Relaxed structures from a DFT study of O on C's site at the extrinsic stacking fault on (111) in SiC (F-43m)

They can include metastable forms and reference structures, such as a clean host or a free molecule. Learned potentials proposed many of the starting structures, and made any amorphous part.

A guest at one site (C119OSi120), relaxed in r2SCAN:
240
Lattice="9.2414 -5.3355 0 0 10.671 0 0 0 25.1666" pbc="T T T"
C 4.618 -2.667 1.87
C 7.699 -2.668 1.869
C 0 -0.001 1.873
C 3.082 0.001 1.869
C 6.161 -0.001 1.875
C 1.543 2.668 1.869
C 4.624 2.669 1.87
C 7.702 2.664 1.869
C 0 5.331 1.87
C 3.08 5.335 1.875
C 6.159 5.337 1.869
C 1.54 8 1.869
Si 6.157 -3.556 2.494
Si 1.546 -0.893 2.494
Si 4.618 -0.89 2.502
Si 7.703 -0.892 2.502
Si 0 1.785 2.494
Si 3.084 1.78 2.494
Si 6.162 1.779 2.502
Si 1.539 4.443 2.502
Si 4.623 4.446 2.502
Si 7.696 4.442 2.493
Si 0 7.109 2.494
Si 3.08 7.115 2.502
C 6.158 -3.556 4.379
C 1.553 -0.897 4.375
C 4.623 -0.89 4.392
C 7.701 -0.888 4.392
C 0 1.792 4.375
C 3.083 1.779 4.378
C 6.16 1.776 4.392
C 1.541 4.447 4.392
C 4.619 4.445 4.392
C 7.689 4.438 4.374
C 0.001 7.11 4.379
C 3.082 7.112 4.392
Si 7.714 -4.454 4.994
Si 3.083 -1.781 5.007
Si 6.163 -1.779 5.012
Si 1.529 0.882 4.994
Si 4.62 0.887 5.012
Si 7.701 0.89 5.012
Si 0 3.559 5.007
Si 3.079 3.556 5.012
Si 6.158 3.555 5.007
Si 1.541 6.226 5.012
Si 4.622 6.223 5.012
Si 0 8.906 4.994
C 7.659 -4.422 6.889
C 3.077 -1.778 6.909
C 6.161 -1.778 6.909
C 1.584 0.914 6.889
C 4.622 0.888 6.909
C 7.701 0.888 6.909
C 0 3.552 6.909
C 3.081 3.557 6.909
C 6.165 3.558 6.909
C 1.541 6.223 6.909
C 4.62 6.224 6.909
C 0 8.842 6.889
Si 0.001 0 7.047
Si 4.625 -2.671 7.528
Si 7.695 -2.669 7.528
Si 3.083 0.004 7.527
Si 6.161 -0.001 7.521
Si 1.546 2.667 7.527
Si 4.618 2.665 7.527
Si 7.705 2.662 7.528
Si 0.001 5.339 7.528
Si 3.08 5.335 7.521
Si 6.159 5.34 7.528
Si 1.537 7.997 7.528
C 4.621 -2.669 9.423
C 7.715 -2.696 9.426
C 3.049 0.002 9.425
C 6.161 -0.001 9.422
C 1.527 2.639 9.425
C 4.621 2.667 9.423
C 7.719 2.694 9.426
C 0 5.335 9.423
C 3.081 5.335 9.422
C 6.193 5.336 9.426
C 1.524 8.028 9.426
O -0.001 10.67 9.697
Si 6.159 -3.557 10.054
Si 4.613 -0.893 10.057
Si 7.708 -0.895 10.057
Si 0 1.831 10.106
Si 3.083 1.779 10.054
Si 6.163 1.786 10.057
Si 1.534 4.44 10.057
Si 4.629 4.443 10.057
Si 7.657 4.42 10.107
Si 0 7.111 10.054
Si 3.08 7.121 10.057
Si 1.586 9.754 10.106
C 6.16 -3.557 11.95
C 1.539 -0.889 11.966
C 4.619 -0.888 11.95
C 7.701 -0.892 11.95
C 0 1.776 11.966
C 3.082 1.778 11.95
C 6.163 1.778 11.95
C 1.541 4.443 11.95
C 4.623 4.447 11.95
C 7.703 4.447 11.967
C 0 7.112 11.95
C 3.078 7.114 11.95
Si 4.619 -2.667 12.578
Si 7.694 -2.665 12.587
Si 0 -0.001 12.602
Si 3.088 0.004 12.587
Si 6.161 -0.001 12.577
Si 1.548 2.671 12.587
Si 4.623 2.668 12.578
Si 7.702 2.659 12.587
Si 0 5.332 12.578
Si 3.081 5.335 12.577
Si 6.154 5.34 12.587
Si 1.54 7.994 12.587
C 4.62 -2.668 14.462
C 7.7 -2.669 14.467
C 0 -0.001 14.474
C 3.081 0 14.467
C 6.161 -0.001 14.462
C 1.541 2.667 14.467
C 4.622 2.667 14.462
C 7.702 2.666 14.467
C 0 5.334 14.462
C 3.081 5.335 14.462
C 6.161 5.336 14.467
C 1.54 8.002 14.467
Si 7.699 -4.446 15.104
Si 3.081 -1.78 15.1
Si 6.159 -1.778 15.099
Si 1.543 0.89 15.104
Si 4.622 0.889 15.1
Si 7.701 0.887 15.1
Si 0 3.557 15.1
Si 3.082 3.557 15.1
Si 6.161 3.556 15.1
Si 1.54 6.222 15.099
Si 4.619 6.225 15.1
Si 0 8.889 15.104
C 7.701 -4.447 16.99
C 3.08 -1.779 16.988
C 6.161 -1.779 16.988
C 1.541 0.889 16.99
C 4.621 0.889 16.988
C 7.701 0.888 16.988
C 0 3.556 16.988
C 3.081 3.556 16.988
C 6.161 3.556 16.988
C 1.54 6.223 16.988
C 4.62 6.224 16.988
C 0 8.891 16.99
Si 4.621 -2.668 17.617
Si 7.701 -2.668 17.617
Si 0 -0.001 17.618
Si 3.081 -0.001 17.617
Si 6.161 -0.001 17.617
Si 1.541 2.668 17.617
Si 4.621 2.667 17.617
Si 7.701 2.666 17.617
Si 0 5.335 17.617
Si 3.081 5.335 17.617
Si 6.16 5.335 17.617
Si 1.541 8.002 17.617
C 4.621 -2.668 19.499
C 7.701 -2.668 19.499
C 0 -0.001 19.499
C 3.081 -0.001 19.499
C 6.161 -0.001 19.499
C 1.54 2.667 19.499
C 4.621 2.667 19.499
C 7.701 2.667 19.499
C 0 5.335 19.499
C 3.081 5.335 19.499
C 6.161 5.335 19.499
C 1.54 8.002 19.499
Si 6.161 -3.558 20.13
Si 1.54 -0.89 20.129
Si 4.621 -0.89 20.129
Si 7.701 -0.89 20.129
Si 0 1.778 20.129
Si 3.081 1.778 20.13
Si 6.161 1.778 20.129
Si 1.54 4.446 20.129
Si 4.621 4.446 20.129
Si 7.701 4.445 20.129
Si 0 7.113 20.13
Si 3.081 7.113 20.129
C 6.161 -3.558 22.012
C 1.54 -0.89 22.012
C 4.621 -0.89 22.012
C 7.701 -0.89 22.012
C 0 1.778 22.012
C 3.081 1.778 22.012
C 6.161 1.778 22.012
C 1.54 4.445 22.012
C 4.621 4.446 22.012
C 7.701 4.446 22.012
C 0 7.113 22.012
C 3.08 7.113 22.012
Si 7.701 -4.447 22.642
Si 3.08 -1.779 22.641
Si 6.161 -1.779 22.642
Si 1.54 0.888 22.642
Si 4.621 0.889 22.642
Si 7.701 0.888 22.642
Si 0 3.556 22.641
Si 3.081 3.557 22.642
Si 6.161 3.556 22.641
Si 1.541 6.223 22.642
Si 4.62 6.224 22.642
Si 0 8.892 22.642
C 7.701 -4.447 24.525
C 3.08 -1.779 24.524
C 6.16 -1.779 24.525
C 1.54 0.888 24.525
C 4.622 0.889 24.525
C 7.701 0.887 24.525
C 0 3.555 24.524
C 3.081 3.557 24.525
C 6.162 3.557 24.524
C 1.54 6.223 24.525
C 4.62 6.224 24.525
C 0 8.892 24.525
Si 4.619 -2.668 25.153
Si 7.7 -2.669 25.153
Si 0 -0.001 25.154
Si 3.081 0.001 25.153
Si 6.161 -0.001 25.156
Si 1.542 2.667 25.153
Si 4.622 2.668 25.153
Si 7.702 2.666 25.153
Si 0 5.333 25.153
Si 3.081 5.335 25.156
Si 6.16 5.336 25.153
Si 1.539 8.001 25.153

A guest at one site (C119OSi120), relaxed in r2SCAN:
240
Lattice="9.2414 -5.3355 0 0 10.671 0 0 0 25.1666" pbc="T T T"
C 4.625 -2.668 1.883
C 7.704 -2.667 1.882
C 0.003 0.001 1.883
C 3.084 0.001 1.881
C 6.164 0.001 1.882
C 1.543 2.669 1.881
C 4.625 2.669 1.878
C 7.705 2.669 1.882
C 0.003 5.338 1.883
C 3.084 5.336 1.882
C 6.165 5.337 1.882
C 1.543 8.004 1.882
Si 6.166 -3.557 2.511
Si 1.545 -0.889 2.508
Si 4.623 -0.889 2.509
Si 7.705 -0.888 2.51
Si 0.003 1.782 2.508
Si 3.086 1.781 2.504
Si 6.165 1.781 2.508
Si 1.542 4.448 2.509
Si 4.626 4.447 2.508
Si 7.703 4.447 2.51
Si 0.003 7.117 2.511
Si 3.084 7.116 2.51
C 6.17 -3.558 4.403
C 1.548 -0.887 4.397
C 4.627 -0.888 4.397
C 7.706 -0.887 4.397
C 0.006 1.783 4.397
C 3.091 1.784 4.391
C 6.167 1.782 4.395
C 4.627 4.449 4.395
C 7.705 4.448 4.399
C 1.545 4.45 4.397
C 0.005 7.122 4.403
C 3.086 7.116 4.397
Si 7.717 -4.45 5.027
Si 3.087 -1.778 5.021
Si 6.168 -1.776 5.023
Si 1.55 0.894 5.01
Si 4.631 0.891 5.019
Si 7.704 0.891 5.023
Si 0.005 3.561 5.021
Si 3.087 3.564 5.019
Si 6.165 3.558 5.022
Si 1.547 6.228 5.023
Si 4.624 6.225 5.023
Si 0.005 8.907 5.027
C 7.717 -4.45 6.934
C 3.085 -1.777 6.913
C 6.167 -1.78 6.912
C 1.567 0.904 6.899
C 4.632 0.892 6.907
C 7.706 0.892 6.911
C 0.005 3.559 6.913
C 3.089 3.564 6.907
C 6.168 3.561 6.915
C 1.542 6.23 6.912
C 4.626 6.226 6.911
C 0.006 8.907 6.934
Si 0.037 0.02 7.435
Si 4.63 -2.671 7.537
Si 7.701 -2.667 7.535
Si 3.1 0.007 7.528
Si 6.167 -0.001 7.533
Si 1.556 2.68 7.528
Si 4.623 2.668 7.534
Si 7.706 2.664 7.54
Si 0.002 5.345 7.537
Si 3.083 5.34 7.533
Si 6.161 5.341 7.54
Si 1.542 8.002 7.535
O 0.263 0.151 9.314
C 7.714 -2.696 9.423
C 3.095 0.003 9.419
C 6.159 -0.023 9.424
C 9.235 -0.002 9.426
C 7.682 2.63 9.42
C 1.551 2.678 9.419
C 4.616 2.664 9.421
C 3.061 5.344 9.424
C 6.12 5.337 9.42
C 1.523 8.027 9.423
C 4.617 7.997 9.426
Si 3.086 1.781 10.047
Si 9.23 1.777 10.05
Si 6.154 7.104 10.05
Si 1.613 -0.902 10.057
Si 4.625 -0.902 10.055
Si 7.704 -0.9 10.059
Si 0.026 1.846 10.057
Si 6.146 1.763 10.061
Si 4.601 4.439 10.061
Si 1.532 4.455 10.055
Si 3.073 7.121 10.059
Si 7.458 4.305 10.153
C 9.234 -3.581 11.924
C 4.608 -0.898 11.95
C 3.074 1.774 11.943
C 9.226 1.773 11.947
C 1.527 4.439 11.95
C 6.149 7.103 11.947
C 1.516 9.786 11.924
C 7.691 -0.901 11.95
C 6.148 1.763 11.954
C 4.601 4.442 11.954
C 7.669 4.427 11.986
C 3.066 7.11 11.95
Si 7.687 -2.679 12.569
Si 3.073 -0.001 12.571
Si 6.149 -0.013 12.58
Si 9.229 -0.008 12.576
Si 7.682 2.642 12.596
Si 1.536 2.66 12.571
Si 4.613 2.662 12.578
Si 3.064 5.33 12.58
Si 6.13 5.331 12.596
Si 9.221 5.323 12.574
Si 1.524 7.995 12.569
Si 4.608 7.996 12.576
C 7.694 -2.678 14.456
C 3.068 -0.007 14.457
C 6.151 -0.01 14.466
C 9.231 -0.006 14.462
C 1.529 2.659 14.457
C 4.61 2.661 14.463
C 7.691 2.656 14.474
C 3.068 5.331 14.466
C 6.146 5.332 14.474
C 9.231 5.328 14.459
C 1.529 8.001 14.456
C 4.611 7.996 14.462
Si 6.152 -1.788 15.096
Si 9.232 -1.785 15.094
Si 1.53 0.882 15.095
Si 4.611 0.882 15.096
Si 7.691 0.878 15.103
Si 6.149 3.55 15.101
Si 9.231 3.55 15.098
Si 3.07 3.551 15.096
Si 1.528 6.22 15.096
Si 4.607 6.22 15.103
Si 7.691 6.218 15.098
Si 3.071 8.887 15.094
C 6.154 -1.786 16.987
C 9.234 -1.784 16.986
C 1.533 0.884 16.987
C 4.612 0.883 16.988
C 7.693 0.882 16.992
C 3.072 3.552 16.988
C 6.152 3.551 16.991
C 9.234 3.553 16.989
C 1.531 6.221 16.987
C 4.611 6.22 16.992
C 7.694 6.219 16.989
C 3.073 8.888 16.986
Si 7.695 -2.673 17.616
Si 3.073 -0.005 17.615
Si 6.153 -0.007 17.617
Si 9.234 -0.006 17.617
Si 1.533 2.663 17.615
Si 4.612 2.662 17.616
Si 7.694 2.662 17.617
Si 3.071 5.331 17.617
Si 6.153 5.331 17.617
Si 9.234 5.331 17.617
Si 1.533 7.999 17.616
Si 4.613 7.999 17.617
C 7.696 -2.671 19.502
C 3.075 -0.004 19.501
C 6.155 -0.004 19.502
C 9.237 -0.004 19.502
C 1.535 2.664 19.501
C 4.615 2.664 19.502
C 7.696 2.664 19.502
C 3.075 5.332 19.502
C 6.156 5.332 19.502
C 9.237 5.332 19.502
C 1.535 8 19.502
C 4.615 8 19.502
Si 9.237 -3.56 20.132
Si 4.616 -0.893 20.132
Si 7.696 -0.893 20.131
Si 3.076 1.775 20.131
Si 6.156 1.775 20.131
Si 9.237 1.775 20.131
Si 1.535 4.442 20.132
Si 4.616 4.443 20.131
Si 7.697 4.443 20.132
Si 3.076 7.11 20.131
Si 6.156 7.111 20.131
Si 1.536 9.778 20.132
C 9.239 -3.559 22.018
C 4.618 -0.892 22.018
C 7.699 -0.891 22.017
C 3.078 1.776 22.017
C 6.158 1.776 22.017
C 9.239 1.776 22.017
C 1.538 4.444 22.018
C 4.618 4.444 22.017
C 7.699 4.444 22.017
C 3.078 7.112 22.017
C 6.159 7.112 22.017
C 1.538 9.78 22.018
Si 6.159 -1.78 22.647
Si 9.239 -1.78 22.647
Si 1.538 0.887 22.647
Si 4.619 0.887 22.646
Si 7.699 0.887 22.647
Si 3.078 3.555 22.646
Si 6.159 3.555 22.646
Si 9.24 3.555 22.646
Si 1.538 6.223 22.647
Si 4.619 6.223 22.647
Si 7.699 6.223 22.646
Si 3.079 8.89 22.647
C 7.702 -4.447 24.533
C 3.081 -1.78 24.533
C 6.161 -1.779 24.533
C 1.541 0.889 24.533
C 4.621 0.889 24.532
C 7.701 0.889 24.533
C 0 3.557 24.533
C 3.081 3.557 24.532
C 6.162 3.557 24.532
C 1.541 6.224 24.533
C 4.621 6.224 24.533
C 0.001 8.892 24.533
Si 4.622 -2.669 25.162
Si 7.701 -2.668 25.162
Si 0.001 0 25.162
Si 3.081 0 25.161
Si 6.162 0 25.161
Si 1.541 2.668 25.161
Si 4.622 2.668 25.16
Si 7.703 2.668 25.161
Si 0.001 5.336 25.162
Si 3.081 5.335 25.161
Si 6.162 5.336 25.161
Si 1.541 8.003 25.162

A guest at one site (C119OSi120), relaxed in r2SCAN:
240
Lattice="9.2414 -5.3355 0 0 10.671 0 0 0 25.1666" pbc="T T T"
C 4.634 -2.676 1.884
C 7.71 -2.674 1.881
C 0.01 -0.006 1.875
C 3.094 -0.006 1.872
C 6.172 -0.005 1.879
C 1.55 2.659 1.875
C 4.635 2.664 1.873
C 7.713 2.662 1.875
C 0.01 5.323 1.873
C 3.09 5.327 1.879
C 6.17 5.33 1.881
C 1.552 7.994 1.872
Si 6.175 -3.566 2.515
Si 1.554 -0.898 2.493
Si 4.633 -0.896 2.505
Si 7.711 -0.895 2.508
Si 0.009 1.772 2.503
Si 3.098 1.774 2.493
Si 6.174 1.774 2.504
Si 1.55 4.436 2.503
Si 4.63 4.44 2.508
Si 7.711 4.441 2.503
Si 0.012 7.1 2.493
Si 3.092 7.105 2.505
C 6.183 -3.57 4.413
C 1.557 -0.9 4.374
C 4.637 -0.898 4.392
C 7.713 -0.895 4.398
C 0.015 1.77 4.392
C 3.108 1.775 4.373
C 6.179 1.775 4.391
C 1.551 4.431 4.391
C 4.631 4.438 4.398
C 7.715 4.437 4.392
C 0.016 7.091 4.373
C 3.095 7.103 4.392
Si 7.729 -4.463 5.037
Si 3.095 -1.787 5.013
Si 6.175 -1.786 5.029
Si 1.573 0.888 4.981
Si 4.642 0.884 5.013
Si 7.716 0.886 5.023
Si 0.01 3.548 5.025
Si 3.09 3.545 5.023
Si 6.173 3.551 5.025
Si 1.555 6.208 5.013
Si 4.633 6.215 5.029
Si 0.016 8.864 4.981
C 1.591 0.891 6.848
C 0.024 8.846 6.848
C 3.094 -1.787 6.901
C 6.174 -1.787 6.916
C 4.648 0.887 6.899
C 7.718 0.898 6.917
C 0.004 3.549 6.914
C 3.081 3.537 6.917
C 6.17 3.556 6.914
C 1.555 6.202 6.899
C 4.634 6.216 6.916
C 7.761 -4.481 6.965
Si 0.115 -0.067 7.396
Si 4.63 -2.674 7.54
Si 3.117 -0.004 7.516
Si 6.183 0.003 7.54
Si 1.53 2.642 7.545
Si 4.628 2.663 7.541
Si 7.718 2.688 7.544
Si 0.007 5.331 7.541
Si 3.088 5.314 7.54
Si 1.561 7.973 7.516
Si 7.714 -2.673 7.557
Si 6.171 5.327 7.557
O 0.489 10.387 9.013
C 4.604 -2.659 9.427
C 7.647 -2.624 9.431
C 3.141 0 9.409
C 6.179 0.043 9.426
C 9.231 0.012 9.427
C 1.456 2.582 9.44
C 4.604 2.67 9.427
C 7.732 2.782 9.44
C 3.052 5.297 9.426
C 6.095 5.36 9.431
C 1.57 7.95 9.409
Si 1.675 -0.968 9.982
Si 6.127 -3.538 10.059
Si 4.653 -0.874 10.056
Si 7.692 -0.862 10.062
Si 3.055 1.769 10.058
Si 6.174 1.833 10.06
Si 9.237 1.805 10.058
Si 1.498 4.407 10.06
Si 4.592 4.44 10.062
Si 3.082 7.077 10.056
Si 9.057 -3.613 10.157
Si 7.657 4.633 10.156
C 1.503 -0.868 11.875
C 4.608 -0.879 11.949
C 3.065 7.119 11.949
C 6.143 -3.547 11.957
C 9.214 -3.527 12.02
C 7.682 -0.875 11.956
C 3.06 1.789 11.951
C 6.146 1.793 11.953
C 9.222 1.79 11.951
C 1.52 4.451 11.953
C 4.598 4.455 11.956
C 7.661 4.454 12.019
Si 9.213 -5.32 12.583
Si 4.604 -2.659 12.578
Si 7.673 -2.646 12.603
Si 3.059 0.012 12.557
Si 6.145 0.015 12.579
Si 9.224 0.009 12.578
Si 1.524 2.682 12.593
Si 4.604 2.678 12.578
Si 7.68 2.674 12.593
Si 3.059 5.341 12.579
Si 6.128 5.349 12.602
Si 1.518 8.015 12.557
C 3.061 0.004 14.45
C 1.526 8.017 14.45
C 9.235 -5.333 14.471
C 4.605 -2.659 14.465
C 7.681 -2.656 14.482
C 6.146 0.008 14.466
C 9.227 0.007 14.465
C 1.532 2.677 14.476
C 4.607 2.675 14.465
C 7.689 2.67 14.476
C 3.065 5.343 14.466
C 6.14 5.347 14.481
Si 7.689 -4.44 15.101
Si 3.065 -1.771 15.092
Si 6.143 -1.769 15.105
Si 9.23 -1.771 15.102
Si 1.529 0.896 15.099
Si 4.605 0.895 15.092
Si 7.688 0.894 15.103
Si 3.069 3.565 15.103
Si 6.148 3.562 15.102
Si 9.229 3.562 15.099
Si 1.526 6.235 15.092
Si 4.603 6.235 15.104
C 7.694 -4.443 16.993
C 3.07 -1.773 16.986
C 6.149 -1.773 16.995
C 9.233 -1.773 16.993
C 1.533 0.894 16.992
C 4.609 0.893 16.987
C 7.691 0.891 16.994
C 3.073 3.564 16.994
C 6.152 3.561 16.993
C 9.233 3.56 16.992
C 1.531 6.232 16.987
C 4.61 6.231 16.995
Si 9.235 -5.332 17.616
Si 4.61 -2.662 17.617
Si 7.693 -2.663 17.616
Si 3.072 0.004 17.615
Si 6.151 0.004 17.617
Si 9.233 0.005 17.616
Si 1.533 2.672 17.616
Si 4.612 2.671 17.616
Si 7.693 2.671 17.616
Si 3.071 5.341 17.617
Si 6.152 5.34 17.616
Si 1.532 8.008 17.615
C 9.238 -5.334 19.502
C 4.616 -2.665 19.504
C 7.697 -2.666 19.503
C 3.077 0.001 19.502
C 6.156 0.002 19.503
C 9.238 0.002 19.502
C 1.536 2.669 19.503
C 4.617 2.669 19.502
C 7.697 2.669 19.503
C 3.075 5.338 19.503
C 6.157 5.337 19.503
C 1.537 8.005 19.502
Si 6.157 -3.555 20.13
Si 9.238 -3.556 20.129
Si 1.538 -0.888 20.129
Si 4.617 -0.888 20.13
Si 7.698 -0.888 20.129
Si 3.077 1.779 20.129
Si 6.158 1.78 20.13
Si 9.238 1.78 20.129
Si 1.537 4.447 20.13
Si 4.617 4.448 20.129
Si 7.698 4.448 20.129
Si 3.077 7.115 20.13
C 6.161 -3.558 22.017
C 1.542 -0.891 22.016
C 4.622 -0.89 22.017
C 7.702 -0.89 22.016
C 0.001 1.777 22.016
C 3.082 1.777 22.016
C 6.162 1.778 22.016
C 1.541 4.444 22.016
C 4.621 4.445 22.016
C 7.702 4.446 22.016
C 0.001 7.113 22.016
C 3.081 7.112 22.017
Si 7.702 -4.448 22.643
Si 3.083 -1.781 22.643
Si 6.163 -1.78 22.644
Si 1.542 0.887 22.642
Si 4.623 0.888 22.642
Si 7.703 0.888 22.643
Si 0.001 3.554 22.642
Si 3.082 3.555 22.643
Si 6.163 3.556 22.642
Si 1.542 6.222 22.642
Si 4.622 6.223 22.644
Si 0.002 8.891 22.642
C 7.706 -4.45 24.531
C 3.088 -1.784 24.53
C 6.167 -1.782 24.532
C 1.546 0.884 24.529
C 4.628 0.886 24.529
C 7.707 0.885 24.53
C 0.005 3.551 24.529
C 3.086 3.553 24.53
C 6.168 3.555 24.529
C 1.546 6.219 24.529
C 4.626 6.221 24.532
C 0.007 8.889 24.529
Si 4.629 -2.673 25.16
Si 7.707 -2.672 25.159
Si 0.006 -0.004 25.155
Si 3.089 -0.005 25.154
Si 6.168 -0.004 25.157
Si 1.546 2.662 25.155
Si 4.629 2.665 25.154
Si 7.708 2.664 25.155
Si 0.006 5.328 25.154
Si 3.086 5.33 25.157
Si 6.167 5.332 25.159
Si 1.548 7.997 25.154

A guest at one site (C119OSi120), relaxed in r2SCAN:
240
Lattice="9.2414 -5.3355 0 0 10.671 0 0 0 25.1666" pbc="T T T"
C 4.617 -2.648 1.873
C 7.701 -2.646 1.875
C 0 0.019 1.879
C 3.077 0.019 1.877
C 6.159 0.018 1.879
C 1.541 2.689 1.875
C 4.625 2.688 1.873
C 7.702 2.687 1.884
C 0 5.361 1.887
C 3.082 5.354 1.879
C 6.164 5.355 1.877
C 1.54 8.022 1.884
Si 6.158 -3.534 2.497
Si 1.538 -0.87 2.51
Si 4.616 -0.869 2.503
Si 7.701 -0.867 2.507
Si 0 1.801 2.501
Si 3.084 1.802 2.497
Si 6.161 1.797 2.508
Si 1.541 4.468 2.507
Si 4.625 4.466 2.503
Si 7.704 4.465 2.51
Si 0 7.142 2.523
Si 3.081 7.133 2.508
C 6.155 -3.524 4.377
C 1.54 -0.863 4.4
C 4.613 -0.863 4.389
C 7.701 -0.861 4.394
C 0 1.805 4.385
C 3.087 1.811 4.377
C 6.16 1.801 4.398
C 1.541 4.474 4.394
C 4.628 4.472 4.389
C 7.702 4.473 4.4
C 3.081 7.136 4.398
C 0 7.157 4.422
Si 7.692 -4.415 5.001
Si 3.078 -1.756 5.024
Si 6.154 -1.748 5.01
Si 1.55 0.921 5.001
Si 4.615 0.914 5.019
Si 7.702 0.917 5.03
Si 0 3.582 5.017
Si 3.088 3.587 5.01
Si 6.164 3.58 5.024
Si 4.626 6.249 5.019
Si 1.54 6.253 5.03
Si 0 8.948 5.069
C 7.661 -4.39 6.868
C 3.077 -1.761 6.914
C 6.145 -1.739 6.893
C 1.581 0.946 6.868
C 4.611 0.911 6.913
C 7.704 0.919 6.918
C 0 3.577 6.905
C 3.097 3.596 6.893
C 6.165 3.575 6.914
C 4.631 6.246 6.913
C 1.538 6.254 6.918
C 0 8.998 6.996
Si 4.621 -2.649 7.534
Si 7.674 -2.627 7.514
Si 3.066 0.015 7.529
Si 6.151 0.027 7.533
Si 1.568 2.708 7.514
Si 4.62 2.686 7.534
Si 0 5.354 7.536
Si 3.09 5.362 7.533
Si 6.176 5.351 7.529
Si 0 0.229 7.555
Si 7.706 2.7 7.558
Si 1.536 8.035 7.558
C 7.656 -2.622 9.395
C 3.002 -0.024 9.431
C 6.125 -0.012 9.422
C 7.671 2.596 9.442
C 1.585 2.714 9.395
C 4.617 2.65 9.424
C 0 5.321 9.424
C 3.116 5.323 9.422
C 6.24 5.311 9.431
C 1.57 7.931 9.442
C 4.625 7.986 9.424
Si 0 1.83 9.834
O 0 10.076 9.804
Si 6.176 -3.567 10.053
Si 4.598 -0.912 10.058
Si 7.685 -0.885 10.054
Si 6.133 1.737 10.062
Si 3.065 1.769 10.053
Si 4.644 4.423 10.058
Si 1.557 4.45 10.054
Si 0 7.076 10.068
Si 3.109 7.073 10.062
Si 7.662 4.293 10.156
Si 1.58 9.629 10.156
C 0 1.718 11.832
C 7.702 -0.913 11.944
C 3.081 1.75 11.944
C 1.54 4.422 11.944
C 6.161 7.085 11.944
C 4.62 -0.917 11.952
C 6.154 1.744 11.957
C 4.622 4.419 11.952
C 7.674 4.398 12.001
C 0 7.09 11.963
C 3.088 7.08 11.957
C 1.568 9.734 12.001
Si 7.717 -2.708 12.533
Si 1.525 2.628 12.533
Si 3.093 -0.023 12.595
Si 6.161 -0.032 12.578
Si 4.618 2.64 12.578
Si 7.693 2.623 12.604
Si 0 5.307 12.576
Si 3.081 5.304 12.578
Si 6.149 5.312 12.595
Si 1.549 7.958 12.604
Si 4.624 7.975 12.578
Si 0 10.641 12.556
C 7.71 -2.696 14.436
C 1.532 2.639 14.436
C 0 10.651 14.449
C 3.086 -0.019 14.473
C 6.163 -0.025 14.464
C 4.62 2.645 14.463
C 7.699 2.638 14.479
C 0 5.311 14.463
C 3.079 5.31 14.464
C 6.155 5.316 14.473
C 1.543 7.974 14.479
C 4.622 7.98 14.463
Si 6.168 -1.805 15.086
Si 1.539 0.869 15.089
Si 4.625 0.868 15.101
Si 7.702 0.862 15.103
Si 0 3.531 15.084
Si 3.074 3.531 15.086
Si 6.157 3.536 15.101
Si 1.54 6.197 15.103
Si 4.617 6.204 15.101
Si 7.703 6.205 15.089
Si 0 8.872 15.096
Si 3.084 8.872 15.101
C 6.164 -1.796 16.982
C 1.54 0.875 16.983
C 4.623 0.875 16.991
C 7.702 0.872 16.992
C 0 3.54 16.981
C 3.077 3.54 16.982
C 6.16 3.543 16.991
C 1.54 6.208 16.992
C 4.618 6.21 16.991
C 7.702 6.211 16.983
C 0 8.88 16.987
C 3.082 8.878 16.991
Si 7.703 -2.682 17.611
Si 3.081 -0.012 17.613
Si 6.162 -0.016 17.614
Si 1.539 2.654 17.611
Si 4.619 2.654 17.614
Si 7.701 2.654 17.614
Si 0 5.319 17.615
Si 3.079 5.32 17.614
Si 6.161 5.323 17.613
Si 1.54 7.99 17.614
Si 4.623 7.99 17.614
Si 0 10.659 17.612
C 7.702 -2.674 19.499
C 3.08 -0.006 19.5
C 6.161 -0.008 19.501
C 1.54 2.662 19.499
C 4.62 2.662 19.5
C 7.702 2.662 19.5
C 0 5.328 19.501
C 3.081 5.328 19.501
C 6.162 5.33 19.5
C 1.54 7.997 19.5
C 4.622 7.998 19.5
C 0 10.666 19.499
Si 4.62 -0.894 20.128
Si 7.701 -0.895 20.129
Si 0 1.774 20.128
Si 3.08 1.774 20.128
Si 6.161 1.773 20.128
Si 1.54 4.441 20.129
Si 4.622 4.442 20.128
Si 7.702 4.442 20.128
Si 0 7.109 20.129
Si 3.081 7.109 20.128
Si 6.162 7.11 20.128
Si 1.54 9.777 20.128
C 6.161 -3.554 22.015
C 1.54 -0.887 22.015
C 4.62 -0.887 22.015
C 7.701 -0.887 22.016
C 0 1.782 22.015
C 3.08 1.781 22.015
C 6.161 1.781 22.015
C 1.541 4.449 22.016
C 4.622 4.449 22.015
C 7.702 4.449 22.015
C 0 7.116 22.016
C 3.081 7.116 22.015
Si 7.702 -4.442 22.643
Si 3.079 -1.775 22.643
Si 6.16 -1.774 22.643
Si 1.54 0.893 22.643
Si 4.62 0.893 22.643
Si 7.701 0.893 22.644
Si 0 3.562 22.644
Si 3.081 3.561 22.643
Si 6.162 3.561 22.643
Si 1.54 6.229 22.644
Si 4.621 6.228 22.643
Si 0 8.896 22.644
C 7.702 -4.435 24.529
C 3.079 -1.768 24.529
C 6.16 -1.767 24.529
C 1.539 0.901 24.529
C 4.62 0.9 24.53
C 7.701 0.901 24.532
C 0 3.571 24.531
C 3.082 3.568 24.529
C 6.163 3.568 24.529
C 1.541 6.236 24.532
C 4.621 6.235 24.53
C 0 8.903 24.532
Si 4.619 -2.655 25.155
Si 7.701 -2.654 25.156
Si 0 0.012 25.158
Si 3.079 0.012 25.157
Si 6.16 0.012 25.158
Si 1.54 2.682 25.156
Si 4.623 2.68 25.155
Si 7.702 2.68 25.161
Si 3.082 5.348 25.158
Si 6.163 5.348 25.157
Si 0 5.351 25.163
Si 1.54 8.015 25.161
